Relaxed structures: SrPdPt2O6

In SrPdPt2O6, every Sr atom was replaced by Ba or Pb. Each began in the structure of SrPdPt2O6, and the atoms and the lattice relaxed within its symmetry.

SrPdPt2O6 (Cmmm), relaxed in optB88-vdW (VASP):
{"group": "Cmmm", "cell": {"a": 7.406, "b": 10.458, "c": 3.266}, "sites": [["O", "4j", 0, 0.1715, 0.5], ["O", "8p", 0.2023, 0.3683, 0], ["Pd", "2b", 0, 0.5, 0], ["Pt", "4f", 0.25, 0.25, 0.5], ["Sr", "2a", 0, 0, 0]]}

SrPdPt2O6 (Cmmm), relaxed in GAM (VASP):
{"group": "Cmmm", "cell": {"a": 7.447, "b": 10.591, "c": 3.296}, "sites": [["O", "4j", 0, 0.1721, 0.5], ["O", "8p", 0.2034, 0.3671, 0], ["Pd", "2b", 0, 0.5, 0], ["Pt", "4f", 0.25, 0.25, 0.5], ["Sr", "2a", 0, 0, 0]]}

BaPdPt2O6 (Cmmm), relaxed in r2SCAN (our DFT code):
{"group": "Cmmm", "cell": {"a": 7.457, "b": 10.681, "c": 3.24}, "sites": [["Ba", "2a", 0, 0, 0], ["O", "4j", 0, 0.1834, 0.5], ["O", "8p", 0.1968, 0.3646, 0], ["Pd", "2b", 0, 0.5, 0], ["Pt", "4f", 0.25, 0.25, 0.5]]}

BaPdPt2O6 (Cmmm), relaxed in PBEsol (our DFT code):
{"group": "Cmmm", "cell": {"a": 7.388, "b": 10.594, "c": 3.257}, "sites": [["Ba", "2a", 0, 0, 0], ["O", "4j", 0, 0.1818, 0.5], ["O", "8p", 0.1966, 0.3644, 0], ["Pd", "2b", 0, 0.5, 0], ["Pt", "4f", 0.25, 0.25, 0.5]]}

BaPdPt2O6 (Cmmm), relaxed in optB88-vdW (VASP):
{"group": "Cmmm", "cell": {"a": 7.484, "b": 10.729, "c": 3.3}, "sites": [["Ba", "2a", 0, 0, 0], ["O", "4j", 0, 0.1811, 0.5], ["O", "8p", 0.1969, 0.3651, 0], ["Pd", "2b", 0, 0.5, 0], ["Pt", "4f", 0.25, 0.25, 0.5]]}

BaPdPt2O6 (Cmmm), relaxed in GAM (VASP):
{"group": "Cmmm", "cell": {"a": 7.511, "b": 10.912, "c": 3.336}, "sites": [["Ba", "2a", 0, 0, 0], ["O", "4j", 0, 0.1811, 0.5], ["O", "8p", 0.1987, 0.3637, 0], ["Pd", "2b", 0, 0.5, 0], ["Pt", "4f", 0.25, 0.25, 0.5]]}

BaPdPt2O6 (Cmmm), relaxed in r2SCAN+rVV10 (our DFT code):
{"group": "Cmmm", "cell": {"a": 7.441, "b": 10.647, "c": 3.223}, "sites": [["Ba", "2a", 0, 0, 0], ["O", "4j", 0, 0.1837, 0.5], ["O", "8p", 0.1969, 0.3649, 0], ["Pd", "2b", 0, 0.5, 0], ["Pt", "4f", 0.25, 0.25, 0.5]]}

BaPdPt2O6 (Cmmm), relaxed in HSE06 (our DFT code):
{"group": "Cmmm", "cell": {"a": 7.424, "b": 10.643, "c": 3.204}, "sites": [["Ba", "2a", 0, 0, 0], ["O", "4j", 0, 0.1837, 0.5], ["O", "8p", 0.1961, 0.364, 0], ["Pd", "2b", 0, 0.5, 0], ["Pt", "4f", 0.25, 0.25, 0.5]]}

PbPdPt2O6 (Cmmm), relaxed in r2SCAN (our DFT code):
{"group": "Cmmm", "cell": {"a": 7.359, "b": 10.551, "c": 3.212}, "sites": [["O", "4j", 0, 0.1758, 0.5], ["O", "8p", 0.1989, 0.3662, 0], ["Pb", "2a", 0, 0, 0], ["Pd", "2b", 0, 0.5, 0], ["Pt", "4f", 0.25, 0.25, 0.5]]}

PbPdPt2O6 (Cmmm), relaxed in optB88-vdW (VASP):
{"group": "Cmmm", "cell": {"a": 7.379, "b": 10.552, "c": 3.286}, "sites": [["O", "4j", 0, 0.172, 0.5], ["O", "8p", 0.1994, 0.3668, 0], ["Pb", "2a", 0, 0, 0], ["Pd", "2b", 0, 0.5, 0], ["Pt", "4f", 0.25, 0.25, 0.5]]}

PbPdPt2O6 (Cmmm), relaxed in GAM (VASP):
{"group": "Cmmm", "cell": {"a": 7.437, "b": 10.711, "c": 3.319}, "sites": [["O", "4j", 0, 0.173, 0.5], ["O", "8p", 0.2001, 0.3652, 0], ["Pb", "2a", 0, 0, 0], ["Pd", "2b", 0, 0.5, 0], ["Pt", "4f", 0.25, 0.25, 0.5]]}

PbPdPt2O6 (Cmmm), relaxed in r2SCAN+rVV10 (our DFT code):
{"group": "Cmmm", "cell": {"a": 7.342, "b": 10.525, "c": 3.195}, "sites": [["O", "4j", 0, 0.1759, 0.5], ["O", "8p", 0.1992, 0.3666, 0], ["Pb", "2a", 0, 0, 0], ["Pd", "2b", 0, 0.5, 0], ["Pt", "4f", 0.25, 0.25, 0.5]]}

PbPdPt2O6 (Cmmm), relaxed in HSE06 (our DFT code):
{"group": "Cmmm", "cell": {"a": 7.365, "b": 10.537, "c": 3.161}, "sites": [["O", "4j", 0, 0.1788, 0.5], ["O", "8p", 0.1983, 0.3659, 0], ["Pb", "2a", 0, 0, 0], ["Pd", "2b", 0, 0.5, 0], ["Pt", "4f", 0.25, 0.25, 0.5]]}

BaPdPt2O6 (Cmmm), held on the lattice of SrPdPt2O6, relaxed in r2SCAN (our DFT code):
{"group": "Cmmm", "cell": {"a": 7.347, "b": 10.41, "c": 3.219}, "sites": [["Ba", "2a", 0, 0, 0], ["O", "4j", 0, 0.1834, 0.5], ["O", "8p", 0.1967, 0.3651, 0], ["Pd", "2b", 0, 0.5, 0], ["Pt", "4f", 0.25, 0.25, 0.5]]}

BaPdPt2O6 (Cmmm), held on the lattice of SrPdPt2O6, relaxed in optB88-vdW (VASP):
{"group": "Cmmm", "cell": {"a": 7.406, "b": 10.458, "c": 3.266}, "sites": [["Ba", "2a", 0, 0, 0], ["O", "4j", 0, 0.1816, 0.5], ["O", "8p", 0.1972, 0.366, 0], ["Pd", "2b", 0, 0.5, 0], ["Pt", "4f", 0.25, 0.25, 0.5]]}

BaPdPt2O6 (Cmmm), held on the lattice of SrPdPt2O6, relaxed in GAM (VASP):
{"group": "Cmmm", "cell": {"a": 7.448, "b": 10.591, "c": 3.295}, "sites": [["Ba", "2a", 0, 0, 0], ["O", "4j", 0, 0.1821, 0.5], ["O", "8p", 0.1988, 0.3649, 0], ["Pd", "2b", 0, 0.5, 0], ["Pt", "4f", 0.25, 0.25, 0.5]]}

BaPdPt2O6 (Cmmm), held on the lattice of SrPdPt2O6, relaxed in r2SCAN+rVV10 (our DFT code):
{"group": "Cmmm", "cell": {"a": 7.329, "b": 10.381, "c": 3.205}, "sites": [["Ba", "2a", 0, 0, 0], ["O", "4j", 0, 0.1835, 0.5], ["O", "8p", 0.1968, 0.3653, 0], ["Pd", "2b", 0, 0.5, 0], ["Pt", "4f", 0.25, 0.25, 0.5]]}

BaPdPt2O6 (Cmmm), held on the lattice of SrPdPt2O6, relaxed in HSE06 (our DFT code):
{"group": "Cmmm", "cell": {"a": 7.302, "b": 10.39, "c": 3.194}, "sites": [["Ba", "2a", 0, 0, 0], ["O", "4j", 0, 0.1832, 0.5], ["O", "8p", 0.1959, 0.3642, 0], ["Pd", "2b", 0, 0.5, 0], ["Pt", "4f", 0.25, 0.25, 0.5]]}
